Relaxed structures from a DFT study of the reaction O-SiMe3* + O3 → O-SiMe2(CH2-OOOH)* (oxidant's insertion; following O-H* + SiMe3(NMe2) → O-SiMe3* + HNMe2; the grafted Si is bonded to one O of the surface) on α-cristobalite SiO2(101) with 4.9 single silanols per nm²

They can include metastable forms and reference structures, such as a clean host or a free molecule. Learned potentials proposed many of the starting structures, and made any amorphous part.

A slab (C3H24O67Si33), relaxed in r2SCAN+rVV10 with the first 40 atoms held:
127
Lattice="12.8567 0 0 -2.0524 12.6918 0 0 0 25" pbc="T T F"
H 7.08 2.814 6
H 3.353 5.987 6
H -0.375 9.16 6
H 8.755 12.333 6
H 1.73 0.184 6.474
H 10.859 3.357 6.474
H 7.132 6.53 6.474
H 3.405 9.703 6.474
O 5.86 1.102 7.332
O 2.133 4.275 7.332
O 11.262 7.448 7.332
O 7.535 10.621 7.332
Si 6.589 2.542 7.355
Si 2.862 5.715 7.355
Si -0.866 8.888 7.355
Si 8.264 12.061 7.355
Si 2.254 0.294 7.843
O 9.266 0.518 7.774
Si 11.383 3.467 7.843
O 5.539 3.691 7.774
Si 7.656 6.64 7.843
O 1.812 6.864 7.774
Si 3.929 9.813 7.843
O 10.942 10.037 7.774
O 0 2.816 7.898
O 9.129 5.989 7.898
O 5.402 9.162 7.898
O 1.675 12.335 7.898
Si 5.232 0.017 8.345
O 2.383 1.84 8.29
Si 1.505 3.19 8.345
O 11.512 5.013 8.29
Si 10.634 6.363 8.345
O 7.785 8.186 8.29
Si 6.907 9.536 8.345
O 4.058 11.358 8.29
O 7.806 2.577 8.414
O 4.078 5.75 8.414
O 0.351 8.923 8.414
O 9.48 12.096 8.414
Si 10.774 11.236 8.846
Si 9.108 1.719 8.854
O 10.408 2.677 8.863
Si 5.379 4.894 8.854
O 6.681 5.848 8.863
Si 1.651 8.067 8.851
O 2.953 9.021 8.864
O -0.776 12.188 8.866
O 5.264 0.634 9.837
O 1.508 3.816 9.835
O 10.665 7.012 9.818
O 6.93 10.184 9.82
O 10.525 10.633 10.321
O 8.938 1.146 10.354
O 5.197 4.337 10.361
O 1.465 7.497 10.352
O 9.213 5.332 11.214
O 5.474 8.525 11.232
Si 4.604 0.407 11.291
O 0.082 2.162 11.296
Si 0.857 3.584 11.292
Si 9.986 6.755 11.251
Si 6.263 9.941 11.263
O 1.716 11.713 11.273
O 3.62 1.65 11.608
O -0.145 4.8 11.645
O 8.952 7.948 11.583
O 5.249 11.146 11.607
Si 11.046 10.818 11.839
Si 9.409 1.359 11.891
Si 5.683 4.555 11.893
Si 1.941 7.724 11.883
O -0.343 10.168 11.989
O 7.151 3.94 12.138
O 3.41 7.108 12.134
O 10.872 0.734 12.157
O -1.664 12.382 12.207
O 9.532 2.927 12.258
O 5.793 6.12 12.276
O 2.054 9.288 12.266
Si 1.163 10.636 12.349
O 5.751 0.396 12.431
Si 12.429 1.073 12.393
O 2.035 3.604 12.406
Si 8.703 4.304 12.366
O 11.138 6.779 12.384
Si 4.953 7.495 12.375
O 7.427 9.945 12.387
Si 3.374 2.77 12.748
Si 8.735 9.064 12.739
O 8.336 0.605 12.83
O 4.633 3.776 12.848
Si -0.384 5.951 12.766
O 0.889 6.946 12.836
O 10.019 10.046 12.826
Si 5.049 12.255 12.779
O 8.936 5.008 13.82
O 5.153 8.201 13.833
O 1.263 11.306 13.806
O -0.169 1.653 13.891
H 0.762 1.69 14.148
O 3.042 2.045 14.176
H 9.829 4.931 14.183
O -0.73 5.314 14.218
H 6.056 8.197 14.179
O 8.396 8.329 14.152
H 4.856 10.573 14.228
O 4.895 11.536 14.221
H 8.717 7.427 14.266
H 3.612 1.313 14.435
H -0.033 4.822 14.672
H 1.202 8.439 15.102
H -1.322 10.162 15.164
O 1.713 4.303 15.442
H 2.795 9.135 15.402
Si 1.035 10.89 15.403
H -1.227 11.894 15.476
C 1.74 9.191 15.685
C -0.793 10.926 15.74
H 2.957 12.311 16.021
O 1.621 3.389 16.328
H 3.48 0.449 16.398
C 1.941 12.175 16.399
H 1.662 8.91 16.738
H -1.005 10.746 16.797
O 2.687 3.018 16.876
H 2.018 11.87 17.446

A slab (C3H24O67Si33), relaxed in r2SCAN+rVV10 with the first 40 atoms held:
127
Lattice="12.8567 0 0 -2.0524 12.6918 0 0 0 25" pbc="T T F"
H 7.08 2.814 6
H 3.353 5.987 6
H -0.375 9.16 6
H 8.755 12.333 6
H 1.73 0.184 6.474
H 10.859 3.357 6.474
H 7.132 6.53 6.474
H 3.405 9.703 6.474
O 5.86 1.102 7.332
O 2.133 4.275 7.332
O 11.262 7.448 7.332
O 7.535 10.621 7.332
Si 6.589 2.542 7.355
Si 2.862 5.715 7.355
Si -0.866 8.888 7.355
Si 8.264 12.061 7.355
Si 2.254 0.294 7.843
O 9.266 0.518 7.774
Si 11.383 3.467 7.843
O 5.539 3.691 7.774
Si 7.656 6.64 7.843
O 1.812 6.864 7.774
Si 3.929 9.813 7.843
O 10.942 10.037 7.774
O 0 2.816 7.898
O 9.129 5.989 7.898
O 5.402 9.162 7.898
O 1.675 12.335 7.898
Si 5.232 0.017 8.345
O 2.383 1.84 8.29
Si 1.505 3.19 8.345
O 11.512 5.013 8.29
Si 10.634 6.363 8.345
O 7.785 8.186 8.29
Si 6.907 9.536 8.345
O 4.058 11.358 8.29
O 7.806 2.577 8.414
O 4.078 5.75 8.414
O 0.351 8.923 8.414
O 9.48 12.096 8.414
Si 10.776 11.239 8.844
Si 9.108 1.718 8.853
O 10.408 2.677 8.864
Si 5.378 4.894 8.855
O 6.681 5.847 8.864
Si 1.647 8.065 8.851
O 2.953 9.018 8.866
O -0.773 12.189 8.866
O 1.54 3.846 9.814
O 10.648 7.006 9.825
O 6.964 10.164 9.825
O 5.24 0.614 9.852
O 1.427 7.491 10.344
O 10.536 10.663 10.33
O 8.947 1.137 10.353
O 5.189 4.34 10.362
O 0.154 2.12 11.214
Si 4.647 0.381 11.337
Si 0.888 3.561 11.254
O 9.246 5.342 11.281
Si 10.02 6.763 11.289
O 5.499 8.518 11.26
Si 6.318 9.915 11.274
O 1.816 11.655 11.375
O -0.166 4.728 11.612
O 5.308 11.136 11.586
O 3.64 1.591 11.704
O 9.005 7.961 11.658
Si 11.099 10.839 11.832
Si 9.46 1.354 11.876
Si 5.699 4.539 11.889
Si 1.955 7.642 11.865
O -0.3 10.158 11.94
O 3.436 7.024 12.003
O 10.935 0.739 12.111
O 7.165 3.901 12.088
O 9.561 2.918 12.247
O -1.589 12.395 12.236
O 5.814 6.096 12.306
O 2.063 9.191 12.321
O 5.841 0.397 12.433
Si 12.49 1.084 12.353
O 2.059 3.601 12.364
Si 8.704 4.281 12.384
O 11.214 6.774 12.381
Si 4.951 7.459 12.363
O 7.469 9.92 12.404
Si 1.2 10.559 12.391
Si -0.36 5.867 12.749
O 8.425 0.573 12.844
Si 3.381 2.775 12.78
O 0.947 6.819 12.829
Si 8.81 9.1 12.801
O 10.078 10.102 12.839
Si 5.128 12.235 12.754
O 4.663 3.755 12.854
O -0.133 1.76 13.82
O 8.833 4.902 13.877
O 5.124 8.082 13.853
O 1.229 11.158 13.887
H 5.006 9.032 13.981
H 0.78 1.755 14.143
O 4.998 11.356 14.118
O 2.985 2.179 14.242
H 9.721 5.09 14.203
O -0.706 5.168 14.178
H -0.397 4.266 14.311
O 8.697 8.476 14.287
H 7.964 7.878 14.46
H 3.662 1.7 14.731
H 0.231 8.308 14.774
H -1.205 9.344 14.793
H 4.932 11.811 14.963
C -0.264 9.125 15.303
O 5.283 0.818 15.41
Si 0.832 10.624 15.408
H -0.94 12.307 15.696
H 2.917 9.341 15.76
H 3.122 11.021 16.248
H -0.506 8.768 16.308
C 2.427 10.176 16.267
C -0.047 12.025 16.26
H 2.627 0.226 16.36
O 5.662 0.881 16.623
O 6.598 0.103 16.954
H 2.267 9.89 17.309
H -0.369 11.731 17.261

A slab (C3H24O67Si33), relaxed in r2SCAN+rVV10 with the first 40 atoms held:
127
Lattice="12.8567 0 0 -2.0524 12.6918 0 0 0 25" pbc="T T F"
H 7.08 2.814 6
H 3.353 5.987 6
H -0.375 9.16 6
H 8.755 12.333 6
H 1.73 0.184 6.474
H 10.859 3.357 6.474
H 7.132 6.53 6.474
H 3.405 9.703 6.474
O 5.86 1.102 7.332
O 2.133 4.275 7.332
O 11.262 7.448 7.332
O 7.535 10.621 7.332
Si 6.589 2.542 7.355
Si 2.862 5.715 7.355
Si -0.866 8.888 7.355
Si 8.264 12.061 7.355
Si 2.254 0.294 7.843
O 9.266 0.518 7.774
Si 11.383 3.467 7.843
O 5.539 3.691 7.774
Si 7.656 6.64 7.843
O 1.812 6.864 7.774
Si 3.929 9.813 7.843
O 10.942 10.037 7.774
O 0 2.816 7.898
O 9.129 5.989 7.898
O 5.402 9.162 7.898
O 1.675 12.335 7.898
Si 5.232 0.017 8.345
O 2.383 1.84 8.29
Si 1.505 3.19 8.345
O 11.512 5.013 8.29
Si 10.634 6.363 8.345
O 7.785 8.186 8.29
Si 6.907 9.536 8.345
O 4.058 11.358 8.29
O 7.806 2.577 8.414
O 4.078 5.75 8.414
O 0.351 8.923 8.414
O 9.48 12.096 8.414
Si 9.107 1.719 8.85
Si 10.776 11.239 8.845
O 10.408 2.676 8.864
Si 5.377 4.893 8.855
O 6.681 5.846 8.864
Si 1.648 8.066 8.853
O 2.954 9.018 8.865
O -0.773 12.188 8.866
O 5.27 0.625 9.84
O 1.547 3.833 9.823
O 10.648 6.998 9.829
O 6.941 10.168 9.827
O 8.932 1.133 10.345
O 10.536 10.667 10.334
O 5.182 4.333 10.358
O 1.434 7.505 10.352
O 0.149 2.115 11.216
Si 4.652 0.362 11.304
Si 0.902 3.548 11.269
O 9.251 5.337 11.3
Si 10.027 6.758 11.297
O 5.525 8.494 11.274
Si 6.318 9.907 11.287
O 1.834 11.629 11.31
O 3.624 1.56 11.645
O -0.142 4.721 11.632
O 5.287 11.103 11.638
O 9.014 7.957 11.664
Si 11.102 10.838 11.836
Si 9.453 1.345 11.863
Si 5.692 4.511 11.887
Si 1.958 7.654 11.876
O -0.293 10.169 11.936
O 3.44 7.039 12.017
O 10.924 0.72 12.081
O 7.165 3.88 12.065
Si 12.472 1.078 12.346
O 9.559 2.905 12.251
O 5.803 6.064 12.317
O 2.062 9.201 12.344
O -1.596 12.394 12.25
O 5.824 0.388 12.419
O 2.067 3.56 12.391
Si 8.697 4.267 12.386
O 11.223 6.768 12.384
Si 4.964 7.44 12.374
O 7.487 9.93 12.398
Si 1.21 10.577 12.371
O 8.418 0.569 12.836
Si 3.392 2.711 12.761
O 4.661 3.706 12.84
Si -0.347 5.867 12.762
O 0.954 6.824 12.835
Si 8.817 9.097 12.806
O 10.096 10.086 12.849
Si 5.11 12.238 12.774
O -0.19 1.763 13.815
O 1.251 11.258 13.832
O 8.804 4.861 13.891
O 5.168 8.053 13.866
H 4.978 8.986 14.02
H 0.697 1.695 14.192
O 3.068 2.011 14.199
H 9.681 5.107 14.211
O -0.694 5.173 14.192
O 4.965 11.446 14.186
H -0.404 4.264 14.319
O 8.679 8.473 14.289
H 3.495 1.162 14.351
H 7.89 7.955 14.473
H -0.76 9.011 14.659
O 6.865 2.14 14.762
H 0.838 8.357 15.039
H 5.151 11.958 14.981
H -1.391 12.006 15.225
C 0.089 9.092 15.344
Si 0.773 10.819 15.373
O 7.894 2.065 15.485
O 8.199 0.92 15.947
C -0.537 12.028 15.908
H 1.888 0.362 15.957
H 3.061 10.257 16.114
H -0.269 8.807 16.336
C 2.289 10.956 16.444
H 2.711 11.964 16.398
H -0.909 11.771 16.903
H 2.06 10.74 17.49

A slab (C3H24O67Si33), relaxed in r2SCAN+rVV10 with the first 40 atoms held:
127
Lattice="12.8567 0 0 -2.0524 12.6918 0 0 0 25" pbc="T T F"
H 7.08 2.814 6
H 3.353 5.987 6
H -0.375 9.16 6
H 8.755 12.333 6
H 1.73 0.184 6.474
H 10.859 3.357 6.474
H 7.132 6.53 6.474
H 3.405 9.703 6.474
O 5.86 1.102 7.332
O 2.133 4.275 7.332
O 11.262 7.448 7.332
O 7.535 10.621 7.332
Si 6.589 2.542 7.355
Si 2.862 5.715 7.355
Si -0.866 8.888 7.355
Si 8.264 12.061 7.355
Si 2.254 0.294 7.843
O 9.266 0.518 7.774
Si 11.383 3.467 7.843
O 5.539 3.691 7.774
Si 7.656 6.64 7.843
O 1.812 6.864 7.774
Si 3.929 9.813 7.843
O 10.942 10.037 7.774
O 0 2.816 7.898
O 9.129 5.989 7.898
O 5.402 9.162 7.898
O 1.675 12.335 7.898
Si 5.232 0.017 8.345
O 2.383 1.84 8.29
Si 1.505 3.19 8.345
O 11.512 5.013 8.29
Si 10.634 6.363 8.345
O 7.785 8.186 8.29
Si 6.907 9.536 8.345
O 4.058 11.358 8.29
O 7.806 2.577 8.414
O 4.078 5.75 8.414
O 0.351 8.923 8.414
O 9.48 12.096 8.414
Si 10.774 11.236 8.847
Si 9.107 1.719 8.853
O 10.408 2.676 8.863
Si 5.38 4.894 8.852
O 6.681 5.849 8.863
Si 1.651 8.066 8.852
O 2.953 9.021 8.864
O -0.775 12.188 8.866
O 5.264 0.631 9.839
O 1.508 3.813 9.838
O 10.666 7.017 9.815
O 6.928 10.181 9.822
O 10.526 10.644 10.327
O 8.928 1.146 10.352
O 5.201 4.335 10.359
O 1.469 7.49 10.351
O 9.225 5.327 11.209
Si 9.989 6.754 11.248
O 5.463 8.526 11.233
Si 4.609 0.401 11.293
O 0.096 2.153 11.306
Si 0.865 3.578 11.298
Si 6.26 9.938 11.264
O 1.72 11.709 11.279
O 3.621 1.641 11.613
O 8.949 7.942 11.581
O 5.25 11.146 11.609
O -0.139 4.79 11.659
Si 11.046 10.82 11.847
Si 9.409 1.355 11.886
Si 5.692 4.557 11.887
Si 1.939 7.717 11.884
O -0.343 10.169 11.991
O 10.872 0.723 12.13
O 7.161 3.944 12.135
O 3.406 7.099 12.145
O -1.665 12.38 12.234
O 9.538 2.922 12.256
O 5.797 6.122 12.271
O 2.055 9.281 12.26
O 5.756 0.396 12.433
Si 12.422 1.071 12.4
O 2.046 3.6 12.41
Si 8.714 4.303 12.363
O 11.143 6.784 12.378
Si 4.95 7.492 12.377
O 7.423 9.936 12.388
Si 1.165 10.629 12.351
Si 3.388 2.766 12.747
Si 8.733 9.057 12.738
O 8.341 0.603 12.831
O 4.644 3.777 12.841
Si -0.388 5.947 12.771
O 0.881 6.948 12.836
O 10.017 10.039 12.825
Si 5.053 12.254 12.781
O 8.95 5.008 13.816
O 5.156 8.195 13.836
O 1.269 11.286 13.813
O -0.231 1.665 13.898
H 0.679 1.732 14.213
O 3.074 2.078 14.194
H 9.851 4.949 14.166
O -0.766 5.316 14.217
H 6.063 8.192 14.174
O 8.394 8.321 14.151
H 4.87 10.573 14.233
O 4.895 11.536 14.224
H 8.717 7.418 14.263
H 3.622 1.329 14.453
H -0.135 4.729 14.656
O 2.446 5.264 14.929
H 1.314 8.391 15.092
H -1.263 10.009 15.141
H 2.885 9.147 15.366
Si 1.057 10.835 15.403
H -1.248 11.735 15.499
C 1.834 9.163 15.666
C -0.771 10.78 15.738
O 2.29 4.374 15.802
O 1.148 3.815 15.864
H 2.918 12.323 16.048
H 3.404 0.398 16.41
C 1.904 12.146 16.417
H 1.784 8.88 16.721
H -0.975 10.563 16.79
H 1.983 11.838 17.463

A slab (C3H24O64Si33), relaxed in r2SCAN+rVV10 with the first 40 atoms held:
124
Lattice="12.8567 0 0 -2.0524 12.6918 0 0 0 25" pbc="T T F"
H 7.08 2.814 6
H 3.353 5.987 6
H -0.375 9.16 6
H 8.755 12.333 6
H 1.73 0.184 6.474
H 10.859 3.357 6.474
H 7.132 6.53 6.474
H 3.405 9.703 6.474
O 5.86 1.102 7.332
O 2.133 4.275 7.332
O 11.262 7.448 7.332
O 7.535 10.621 7.332
Si 6.589 2.542 7.355
Si 2.862 5.715 7.355
Si -0.866 8.888 7.355
Si 8.264 12.061 7.355
Si 2.254 0.294 7.843
O 9.266 0.518 7.774
Si 11.383 3.467 7.843
O 5.539 3.691 7.774
Si 7.656 6.64 7.843
O 1.812 6.864 7.774
Si 3.929 9.813 7.843
O 10.942 10.037 7.774
O 0 2.816 7.898
O 9.129 5.989 7.898
O 5.402 9.162 7.898
O 1.675 12.335 7.898
Si 5.232 0.017 8.345
O 2.383 1.84 8.29
Si 1.505 3.19 8.345
O 11.512 5.013 8.29
Si 10.634 6.363 8.345
O 7.785 8.186 8.29
Si 6.907 9.536 8.345
O 4.058 11.358 8.29
O 7.806 2.577 8.414
O 4.078 5.75 8.414
O 0.351 8.923 8.414
O 9.48 12.096 8.414
Si 10.774 11.238 8.848
Si 9.108 1.72 8.852
O 10.409 2.676 8.863
Si 5.379 4.894 8.853
O 6.681 5.849 8.863
Si 1.649 8.065 8.853
O 2.953 9.019 8.865
O -0.774 12.186 8.867
O 5.256 0.614 9.846
O 1.536 3.823 9.828
O 10.675 7.013 9.818
O 6.923 10.176 9.825
O 10.516 10.665 10.335
O 8.931 1.154 10.353
O 5.199 4.328 10.356
O 1.447 7.494 10.351
O 0.144 2.103 11.239
O 9.231 5.324 11.204
Si 4.625 0.379 11.311
Si 0.886 3.543 11.273
Si 10.009 6.743 11.255
O 5.484 8.517 11.256
Si 6.276 9.932 11.279
O 1.77 11.665 11.33
O 3.622 1.606 11.635
O -0.163 4.72 11.622
O 8.981 7.934 11.601
O 5.269 11.14 11.638
Si 9.428 1.366 11.881
Si 5.691 4.541 11.886
Si 1.932 7.67 11.886
Si 11.053 10.818 11.851
O -0.338 10.162 11.958
O 10.898 0.741 12.11
O 7.165 3.928 12.119
O 3.413 7.067 12.09
O 9.555 2.932 12.261
O 5.803 6.105 12.273
O 2.026 9.222 12.322
O -1.653 12.37 12.283
O 5.785 0.397 12.437
Si 12.45 1.076 12.373
O 2.048 3.581 12.399
Si 8.712 4.303 12.357
O 11.171 6.747 12.382
Si 4.945 7.47 12.375
O 7.452 9.93 12.389
Si 1.164 10.591 12.38
Si -0.381 5.865 12.748
O 8.376 0.61 12.837
Si 3.386 2.747 12.759
O 4.647 3.754 12.837
O 0.907 6.84 12.826
Si 8.755 9.049 12.755
O 10.039 10.034 12.841
Si 5.087 12.265 12.797
O -0.19 1.763 13.837
O 8.931 5.016 13.81
O 5.082 8.15 13.849
O 1.22 11.236 13.853
H 0.701 1.695 14.202
O 3.062 2.057 14.2
H 9.83 4.966 14.162
O -0.74 5.167 14.176
H 5.977 8.222 14.205
O 8.426 8.32 14.17
H -0.374 4.291 14.343
H 8.698 7.399 14.264
H 4.615 10.706 14.324
O 4.984 11.591 14.263
H 3.593 1.29 14.436
H -0.945 9.137 14.657
H 0.594 8.329 14.982
C -0.079 9.118 15.324
Si 0.774 10.77 15.394
H -1.279 12.137 15.401
C -0.392 12.071 16.036
H 2.117 0.371 16.084
H 2.966 9.849 16.056
H -0.437 8.838 16.318
H 2.922 11.595 16.317
C 2.337 10.676 16.397
H -0.731 11.82 17.044
H 2.12 10.506 17.454

A slab (C3H24O67Si33), relaxed in r2SCAN+rVV10 with the first 40 atoms held:
127
Lattice="12.8567 0 0 -2.0524 12.6918 0 0 0 25" pbc="T T F"
H 7.08 2.814 6
H 3.353 5.987 6
H -0.375 9.16 6
H 8.755 12.333 6
H 1.73 0.184 6.474
H 10.859 3.357 6.474
H 7.132 6.53 6.474
H 3.405 9.703 6.474
O 5.86 1.102 7.332
O 2.133 4.275 7.332
O 11.262 7.448 7.332
O 7.535 10.621 7.332
Si 6.589 2.542 7.355
Si 2.862 5.715 7.355
Si -0.866 8.888 7.355
Si 8.264 12.061 7.355
Si 2.254 0.294 7.843
O 9.266 0.518 7.774
Si 11.383 3.467 7.843
O 5.539 3.691 7.774
Si 7.656 6.64 7.843
O 1.812 6.864 7.774
Si 3.929 9.813 7.843
O 10.942 10.037 7.774
O 0 2.816 7.898
O 9.129 5.989 7.898
O 5.402 9.162 7.898
O 1.675 12.335 7.898
Si 5.232 0.017 8.345
O 2.383 1.84 8.29
Si 1.505 3.19 8.345
O 11.512 5.013 8.29
Si 10.634 6.363 8.345
O 7.785 8.186 8.29
Si 6.907 9.536 8.345
O 4.058 11.358 8.29
O 7.806 2.577 8.414
O 4.078 5.75 8.414
O 0.351 8.923 8.414
O 9.48 12.096 8.414
Si 9.11 1.722 8.848
Si 1.648 8.063 8.85
Si 10.775 11.238 8.845
O 10.409 2.679 8.863
Si 5.379 4.893 8.851
O 6.68 5.85 8.862
O 2.95 9.02 8.866
O -0.773 12.187 8.867
O 5.235 0.618 9.845
O 1.547 3.824 9.829
O 10.687 7.022 9.813
O 6.894 10.174 9.835
O 8.955 1.148 10.348
O 5.21 4.31 10.347
O 1.447 7.458 10.334
O 10.523 10.655 10.327
O 0.191 2.094 11.25
O 9.255 5.319 11.182
Si 10.025 6.741 11.248
Si 4.625 0.404 11.325
Si 0.918 3.54 11.282
O 5.484 8.528 11.304
Si 6.285 9.934 11.312
O 1.789 11.681 11.381
O -0.139 4.711 11.637
O 8.987 7.92 11.601
O 3.622 1.621 11.669
O 5.295 11.14 11.733
Si 11.083 10.796 11.834
Si 9.485 1.371 11.862
Si 5.729 4.531 11.866
Si 1.961 7.637 11.857
O -0.309 10.127 11.921
O 10.947 0.733 12.095
O 7.201 3.905 12.087
O 3.431 7.007 12.051
O 9.611 2.938 12.236
O 5.85 6.097 12.23
O 2.079 9.198 12.247
Si 8.744 4.294 12.333
O -1.606 12.346 12.263
O 5.821 0.451 12.412
Si 12.501 1.052 12.37
O 2.074 3.585 12.414
O 11.187 6.742 12.373
Si 4.953 7.435 12.381
O 7.485 9.924 12.395
Si 1.192 10.543 12.361
Si -0.361 5.869 12.747
O 8.435 0.631 12.829
Si 3.42 2.771 12.798
O 4.697 3.761 12.84
O 0.922 6.851 12.823
Si 8.784 9.037 12.757
O 10.072 10.017 12.826
Si 5.112 12.33 12.817
O -0.14 1.706 13.849
O 8.947 5.006 13.788
O 5.025 8.032 13.885
O 1.224 11.081 13.876
H 0.762 1.682 14.193
H 9.842 4.958 14.152
O -0.726 5.203 14.189
H 8.688 7.371 14.242
H 5.891 8.249 14.246
O 8.496 8.314 14.182
O 3.138 2.138 14.263
H -0.297 4.371 14.415
O 4.992 11.855 14.359
H 4.165 11.514 14.724
H 3.91 1.852 14.78
H -1.429 9.677 15.041
H 6.285 1.043 15.12
H 1.267 8.138 15.139
Si 0.851 10.552 15.399
H -1.474 11.407 15.367
H 2.769 8.992 15.492
C -0.984 10.47 15.645
O 5.544 1.379 15.66
C 1.705 8.943 15.735
H 3.172 0.189 16.076
O 2.94 11.914 16.294
C 1.532 11.948 16.477
H -1.225 10.261 16.69
O 5.584 0.468 16.755
H 1.611 8.665 16.787
H 1.281 11.873 17.54

A slab (C3H24O67Si33), relaxed in r2SCAN+rVV10 with the first 40 atoms held:
127
Lattice="12.8567 0 0 -2.0524 12.6918 0 0 0 25" pbc="T T F"
H 7.08 2.814 6
H 3.353 5.987 6
H -0.375 9.16 6
H 8.755 12.333 6
H 1.73 0.184 6.474
H 10.859 3.357 6.474
H 7.132 6.53 6.474
H 3.405 9.703 6.474
O 5.86 1.102 7.332
O 2.133 4.275 7.332
O 11.262 7.448 7.332
O 7.535 10.621 7.332
Si 6.589 2.542 7.355
Si 2.862 5.715 7.355
Si -0.866 8.888 7.355
Si 8.264 12.061 7.355
Si 2.254 0.294 7.843
O 9.266 0.518 7.774
Si 11.383 3.467 7.843
O 5.539 3.691 7.774
Si 7.656 6.64 7.843
O 1.812 6.864 7.774
Si 3.929 9.813 7.843
O 10.942 10.037 7.774
O 0 2.816 7.898
O 9.129 5.989 7.898
O 5.402 9.162 7.898
O 1.675 12.335 7.898
Si 5.232 0.017 8.345
O 2.383 1.84 8.29
Si 1.505 3.19 8.345
O 11.512 5.013 8.29
Si 10.634 6.363 8.345
O 7.785 8.186 8.29
Si 6.907 9.536 8.345
O 4.058 11.358 8.29
O 7.806 2.577 8.414
O 4.078 5.75 8.414
O 0.351 8.923 8.414
O 9.48 12.096 8.414
Si 9.102 1.719 8.849
O 10.409 2.669 8.865
Si 5.38 4.894 8.851
O 6.681 5.849 8.863
Si 1.65 8.066 8.857
O 2.954 9.019 8.864
Si 10.775 11.239 8.853
O -0.773 12.187 8.866
O 5.262 0.618 9.843
O 1.547 3.802 9.838
O 10.676 7.004 9.823
O 6.946 10.176 9.821
O 8.86 1.154 10.339
O 5.201 4.335 10.356
O 1.454 7.513 10.365
O 10.532 10.685 10.351
O 0.118 2.107 11.247
O 9.256 5.291 11.209
O 5.478 8.501 11.208
Si 4.632 0.367 11.305
Si 0.898 3.524 11.287
Si 10.019 6.718 11.262
Si 6.275 9.913 11.257
O 1.757 11.662 11.3
O 3.626 1.588 11.64
O -0.13 4.723 11.624
O 8.981 7.904 11.61
O 5.261 11.115 11.6
Si 9.391 1.327 11.857
Si 5.695 4.551 11.884
Si 1.923 7.691 11.906
Si 11.029 10.841 11.882
O 10.861 0.677 11.976
O -0.355 10.201 12.029
O 7.165 3.935 12.118
O 3.408 7.101 12.123
O 9.535 2.885 12.269
O 5.799 6.114 12.278
O 5.786 0.365 12.433
Si 12.375 1.085 12.36
O 2.06 3.541 12.416
Si 8.72 4.274 12.361
O 11.179 6.729 12.389
Si 4.952 7.485 12.361
O 2.004 9.244 12.351
O 7.433 9.896 12.386
Si 1.162 10.624 12.39
O -1.705 12.385 12.351
O 8.368 0.555 12.834
Si 3.418 2.732 12.762
O 4.644 3.775 12.833
Si -0.367 5.852 12.76
O 0.899 6.856 12.842
Si 8.742 9.025 12.754
O 10.015 10.023 12.847
Si 5.074 12.213 12.784
O 12.482 1.857 13.781
O 8.943 4.988 13.812
O 5.146 8.208 13.813
O 1.262 11.333 13.839
H 3.254 1.055 14.213
O 3.265 2.021 14.227
H 9.838 4.925 14.174
O -0.714 5.136 14.179
H 6.042 8.184 14.176
O 8.405 8.296 14.17
H 4.896 10.505 14.197
O 4.927 11.468 14.212
H -0.404 4.231 14.308
H 8.689 7.38 14.269
H -0.046 1.355 14.544
H 0.377 8.54 14.992
H -1.45 10.883 15.101
H 2.098 8.695 15.341
Si 1.003 10.904 15.43
O 0.961 0.098 15.519
H 2.135 2.38 15.557
C 1.105 9.06 15.618
C -0.789 11.422 15.793
H 3.264 11.432 16.224
H 4.296 0.177 16.281
O 1.464 2.206 16.259
C 2.26 11.792 16.456
O 1.728 0.884 16.559
H 0.924 8.764 16.654
H -1.129 11.164 16.805
H 2.067 11.632 17.519
